Relaxed structures from a DFT study of Al on Si's site next to interstitial H in HfSiO4 (I41/amd)

They can include metastable forms, forms that only their symmetry keeps from distorting, and reference structures, such as a clean host or a free molecule. Many lattices were held, and may come from another functional. Learned potentials proposed many of the starting structures, and made any amorphous part.

A supercell with the defect (1 Al, 1 H, 16 Hf, 64 O and 15 Si atoms), relaxed in r2SCAN:
97
Lattice="-6.5812 -6.5812 -5.9708 -6.5812 6.5812 5.9708 -6.5812 6.5812 -5.9708" pbc="T T T"
O -13.165 0.43 -10.781
Si -13.161 1.643 -9.701
O -11.958 1.637 -8.61
O -14.387 1.671 -8.636
Hf -9.865 1.611 -8.249
O -9.886 -2.923 -7.893
O -9.807 -0.393 -7.911
O -16.446 3.721 -7.784
O -9.899 3.703 -7.773
O -13.116 3.715 -7.104
Al -9.756 -1.662 -6.764
Hf -13.182 1.648 -6.72
Si -16.445 4.935 -6.701
Si -9.869 4.93 -6.713
O -11.091 1.51 -6.264
O -8.655 1.658 -6.306
H -11.232 -0.377 -5.75
O -11.145 -1.354 -5.66
O -17.667 4.931 -5.64
O -15.221 4.928 -5.643
O -11.076 4.947 -5.622
O -8.651 4.939 -5.639
O -8.627 -1.678 -5.488
Hf -6.6 -1.649 -5.191
Si -9.848 1.654 -5.217
Hf -13.154 4.932 -5.202
Hf -6.575 4.934 -5.223
O -6.559 -3.724 -4.802
O -13.18 0.409 -4.804
O -6.588 0.43 -4.804
O -13.154 2.84 -4.814
O -6.578 2.858 -4.812
O -13.166 7.014 -4.808
O -9.877 2.873 -4.156
O -16.458 7.017 -4.202
O -9.843 0.445 -4.124
O -9.863 7.036 -4.145
Hf -9.818 -1.633 -3.677
Si -13.162 1.632 -3.732
Si -6.584 1.646 -3.733
Hf -16.451 4.929 -3.727
Hf -9.866 4.95 -3.736
Si -13.159 8.224 -3.732
O -5.362 -1.644 -3.303
O -14.358 4.914 -3.33
O -11.94 4.94 -3.302
O -7.8 4.924 -3.311
O -5.377 4.947 -3.319
O -7.78 -1.651 -3.234
O -14.372 1.627 -2.656
O -11.943 1.638 -2.663
O -5.373 1.631 -2.658
O -7.795 1.656 -2.652
O -14.373 8.25 -2.664
O -11.949 8.217 -2.654
Hf -3.29 1.653 -2.27
Si -6.548 -1.647 -2.199
Hf -9.872 1.658 -2.236
Si -13.163 4.931 -2.232
Si -6.583 4.939 -2.236
Hf -9.882 8.229 -2.247
O -9.863 -0.425 -1.804
O -3.288 -0.444 -1.824
O -9.88 3.73 -1.832
O -9.876 6.156 -1.828
O -13.18 3.718 -1.156
O -13.194 6.147 -1.158
O -6.624 6.154 -1.159
O -13.153 10.299 -1.16
O -6.552 -0.43 -1.134
O -6.563 3.733 -1.142
Hf -6.573 1.641 -0.753
Si -9.906 4.941 -0.754
Hf -13.168 1.645 -0.748
Hf -13.166 8.222 -0.748
O -11.087 1.669 -0.353
O -4.509 1.646 -0.339
O -8.652 1.68 -0.342
O -2.074 1.661 -0.327
O -11.09 8.202 -0.349
O -8.661 8.205 -0.35
O -11.106 4.939 0.328
O -8.693 4.929 0.332
Si -9.875 1.663 0.725
Si -3.296 1.662 0.737
Si -9.877 8.205 0.727
Hf -6.689 4.908 0.769
O -6.562 2.86 1.16
O -9.88 2.866 1.816
O -3.358 2.895 1.798
O -9.871 6.994 1.808
O -9.872 9.427 1.775
Hf -9.894 4.93 2.258
O -5.365 4.926 2.642
O -7.804 4.913 2.665
Si -6.568 4.929 3.732
O -6.574 6.147 4.805

A supercell with the defect (1 Al, 1 H, 16 Hf, 64 O and 15 Si atoms), relaxed in HSE06:
97
Lattice="-6.5812 -6.5812 -5.9708 -6.5812 6.5812 5.9708 -6.5812 6.5812 -5.9708" pbc="T T T"
O -13.165 0.433 -10.783
Si -13.161 1.643 -9.701
O -11.959 1.637 -8.609
O -14.383 1.669 -8.633
Hf -9.864 1.61 -8.25
O -9.879 -2.92 -7.9
O -9.809 -0.394 -7.917
O -16.444 3.723 -7.785
O -9.897 3.706 -7.777
O -13.119 3.718 -7.102
Al -9.754 -1.661 -6.765
Hf -13.181 1.648 -6.72
Si -16.445 4.935 -6.7
Si -9.869 4.93 -6.713
O -11.088 1.511 -6.265
O -8.657 1.655 -6.307
O -11.144 -1.352 -5.659
H -11.23 -0.379 -5.746
O -17.665 4.932 -5.638
O -15.224 4.929 -5.64
O -11.073 4.944 -5.62
O -8.654 4.938 -5.636
O -8.629 -1.678 -5.484
Hf -6.601 -1.65 -5.192
Si -9.848 1.652 -5.216
Hf -13.154 4.932 -5.202
Hf -6.576 4.934 -5.223
O -6.563 -3.727 -4.804
O -13.177 0.411 -4.806
O -6.587 0.432 -4.806
O -13.155 2.837 -4.816
O -6.578 2.855 -4.814
O -13.164 7.018 -4.81
O -9.876 2.869 -4.153
O -16.457 7.022 -4.2
O -9.844 0.446 -4.122
O -9.863 7.037 -4.144
Hf -9.815 -1.634 -3.673
Si -13.161 1.631 -3.732
Si -6.583 1.646 -3.733
Hf -16.451 4.929 -3.727
Hf -9.867 4.949 -3.737
Si -13.158 8.224 -3.732
O -5.365 -1.644 -3.304
O -14.355 4.917 -3.333
O -11.942 4.94 -3.305
O -7.798 4.924 -3.314
O -5.38 4.946 -3.321
O -7.777 -1.65 -3.236
O -14.369 1.626 -2.655
O -11.946 1.638 -2.66
O -5.375 1.634 -2.655
O -14.37 8.247 -2.661
O -11.951 8.218 -2.653
O -7.792 1.655 -2.65
Hf -3.29 1.657 -2.271
Si -6.548 -1.647 -2.198
Hf -9.872 1.658 -2.236
Si -13.163 4.932 -2.233
Si -6.584 4.939 -2.236
Hf -9.881 8.227 -2.246
O -9.862 -0.429 -1.806
O -3.29 -0.445 -1.826
O -9.881 3.732 -1.834
O -9.877 6.151 -1.83
O -13.181 3.721 -1.156
O -13.194 6.144 -1.156
O -6.624 6.153 -1.159
O -13.155 10.301 -1.158
O -6.552 -0.432 -1.132
O -6.566 3.736 -1.14
Hf -6.573 1.641 -0.753
Si -9.906 4.939 -0.753
Hf -13.169 1.645 -0.748
Hf -13.166 8.222 -0.748
O -11.085 1.669 -0.355
O -11.087 8.202 -0.352
O -8.663 8.204 -0.351
O -8.655 1.679 -0.346
O -4.506 1.654 -0.339
O -2.076 1.662 -0.329
O -11.103 4.937 0.33
O -8.695 4.929 0.333
Si -9.874 1.664 0.724
Si -3.295 1.663 0.738
Si -9.877 8.204 0.727
Hf -6.691 4.909 0.77
O -6.567 2.858 1.159
O -9.878 2.865 1.817
O -3.351 2.891 1.804
O -9.873 6.996 1.811
O -9.873 9.424 1.777
Hf -9.896 4.931 2.259
O -5.368 4.924 2.642
O -7.801 4.916 2.662
Si -6.569 4.929 3.732
O -6.576 6.145 4.807

A supercell with the defect (1 Al, 1 H, 16 Hf, 64 O and 15 Si atoms), relaxed in PBEsol:
97
Lattice="-6.5812 -6.5812 -5.9708 -6.5812 6.5812 5.9708 -6.5812 6.5812 -5.9708" pbc="T T T"
O -13.166 0.427 -10.79
Si -13.159 1.642 -9.7
O -11.954 1.632 -8.597
O -14.388 1.674 -8.626
Hf -9.864 1.608 -8.25
O -9.894 -2.925 -7.9
O -9.799 -0.395 -7.921
O -16.45 3.719 -7.794
O -9.907 3.696 -7.779
O -13.111 3.712 -7.095
Al -9.761 -1.662 -6.762
Hf -13.185 1.647 -6.719
Si -16.445 4.935 -6.701
Si -9.87 4.928 -6.713
O -11.095 1.473 -6.263
O -8.655 1.663 -6.318
H -11.231 -0.323 -5.775
O -11.146 -1.319 -5.655
O -17.67 4.931 -5.631
O -15.218 4.925 -5.634
O -11.079 4.95 -5.612
O -8.649 4.936 -5.63
O -8.63 -1.688 -5.479
Hf -6.602 -1.651 -5.191
Si -9.845 1.65 -5.214
Hf -13.154 4.932 -5.203
Hf -6.576 4.934 -5.224
O -6.557 -3.724 -4.811
O -13.189 0.408 -4.813
O -6.594 0.428 -4.814
O -13.149 2.842 -4.824
O -6.576 2.86 -4.822
O -13.169 7.012 -4.818
O -16.455 7.013 -4.194
O -9.827 0.444 -4.108
O -9.883 2.876 -4.148
O -9.858 7.033 -4.136
Hf -9.822 -1.629 -3.679
Si -13.162 1.632 -3.731
Si -6.583 1.646 -3.733
Hf -16.451 4.927 -3.728
Hf -9.867 4.951 -3.736
Si -13.158 8.224 -3.733
O -5.361 -1.641 -3.314
O -14.361 4.909 -3.34
O -11.938 4.944 -3.311
O -7.802 4.918 -3.323
O -5.374 4.951 -3.329
O -7.784 -1.655 -3.243
O -11.94 1.634 -2.654
O -14.375 8.253 -2.655
O -14.374 1.629 -2.645
O -5.37 1.627 -2.648
O -7.795 1.663 -2.64
O -11.947 8.213 -2.644
Hf -3.29 1.652 -2.269
Si -6.547 -1.648 -2.199
Hf -9.871 1.659 -2.235
Si -13.165 4.931 -2.232
Si -6.583 4.938 -2.237
Hf -9.882 8.23 -2.247
O -9.863 -0.422 -1.811
O -3.286 -0.443 -1.834
O -9.881 3.729 -1.842
O -9.873 6.159 -1.837
O -6.633 6.156 -1.152
O -13.152 10.296 -1.151
O -6.555 -0.429 -1.125
O -13.179 3.715 -1.146
O -6.555 3.732 -1.133
O -13.2 6.148 -1.147
Hf -6.572 1.641 -0.753
Si -9.905 4.941 -0.753
Hf -13.168 1.644 -0.747
Hf -13.166 8.222 -0.749
O -11.089 1.669 -0.361
O -8.649 1.683 -0.351
O -11.093 8.2 -0.358
O -8.66 8.208 -0.359
O -4.509 1.643 -0.348
O -2.071 1.662 -0.337
O -11.108 4.939 0.338
O -8.69 4.926 0.342
Si -9.874 1.663 0.725
Si -3.295 1.662 0.738
Si -9.878 8.204 0.728
Hf -6.681 4.911 0.766
O -6.556 2.862 1.15
O -9.881 2.867 1.827
O -3.362 2.897 1.808
O -9.869 6.99 1.818
O -9.874 9.428 1.786
Hf -9.893 4.929 2.257
O -5.364 4.926 2.63
O -7.807 4.91 2.656
Si -6.569 4.928 3.731
O -6.576 6.149 4.814

A supercell with the defect (1 Al, 1 H, 16 Hf, 64 O and 15 Si atoms), relaxed in RPBE:
97
Lattice="-6.5812 -6.5812 -5.9708 -6.5812 6.5812 5.9708 -6.5812 6.5812 -5.9708" pbc="T T T"
O -13.173 0.424 -10.78
Si -13.16 1.642 -9.701
O -11.952 1.625 -8.608
O -14.393 1.684 -8.637
Hf -9.865 1.61 -8.249
O -9.905 -2.929 -7.887
O -9.788 -0.391 -7.909
O -16.455 3.716 -7.784
O -9.912 3.694 -7.769
O -13.102 3.709 -7.105
Al -9.756 -1.665 -6.762
Hf -13.184 1.648 -6.719
Si -16.445 4.935 -6.701
Si -9.87 4.929 -6.713
O -11.098 1.484 -6.258
O -8.651 1.669 -6.308
H -11.226 -0.342 -5.777
O -11.149 -1.326 -5.67
O -17.673 4.935 -5.64
O -15.214 4.921 -5.645
O -8.645 4.932 -5.64
O -11.081 4.958 -5.621
O -8.626 -1.695 -5.487
Hf -6.601 -1.651 -5.191
Si -9.847 1.652 -5.215
Hf -13.153 4.931 -5.202
Hf -6.575 4.934 -5.224
O -6.549 -3.72 -4.801
O -13.194 0.404 -4.803
O -6.599 0.424 -4.805
O -13.144 2.846 -4.814
O -6.57 2.864 -4.812
O -13.177 7.008 -4.807
O -9.89 2.88 -4.158
O -16.452 7.008 -4.204
O -9.823 0.44 -4.12
O -9.851 7.031 -4.145
Hf -9.82 -1.631 -3.678
Si -13.162 1.631 -3.731
Si -6.584 1.646 -3.734
Hf -16.451 4.928 -3.726
Hf -9.866 4.952 -3.736
Si -13.158 8.224 -3.733
O -5.357 -1.635 -3.305
O -14.365 4.901 -3.33
O -11.935 4.949 -3.299
O -7.805 4.911 -3.313
O -5.37 4.96 -3.318
O -7.787 -1.661 -3.231
O -14.378 1.633 -2.655
O -11.937 1.63 -2.664
O -5.367 1.621 -2.659
O -7.799 1.668 -2.65
O -11.944 8.205 -2.653
O -14.379 8.262 -2.666
Hf -3.291 1.651 -2.269
Si -6.546 -1.647 -2.199
Hf -9.871 1.659 -2.235
Si -13.165 4.93 -2.232
Si -6.583 4.939 -2.237
Hf -9.882 8.23 -2.247
O -9.86 -0.417 -1.801
O -3.28 -0.439 -1.824
O -9.886 3.726 -1.833
O -9.867 6.163 -1.827
O -13.176 3.711 -1.156
O -13.208 6.151 -1.157
O -6.643 6.16 -1.163
O -13.145 10.292 -1.161
O -6.559 -0.425 -1.135
O -6.546 3.729 -1.143
Hf -6.572 1.641 -0.753
Si -9.906 4.941 -0.754
Hf -13.168 1.644 -0.747
Hf -13.167 8.222 -0.749
O -11.093 1.665 -0.351
O -4.513 1.634 -0.339
O -8.645 1.688 -0.34
O -2.068 1.669 -0.325
O -11.097 8.196 -0.347
O -8.657 8.215 -0.349
O -11.112 4.945 0.327
O -8.687 4.918 0.332
Si -9.874 1.662 0.726
Si -3.296 1.663 0.737
Si -9.878 8.205 0.728
Hf -6.683 4.909 0.766
O -6.547 2.865 1.159
O -9.887 2.87 1.818
O -3.375 2.902 1.796
O -9.864 6.987 1.807
O -9.878 9.433 1.777
Hf -9.892 4.929 2.257
O -5.359 4.931 2.638
O -7.809 4.905 2.666
Si -6.566 4.928 3.73
O -6.577 6.153 4.803
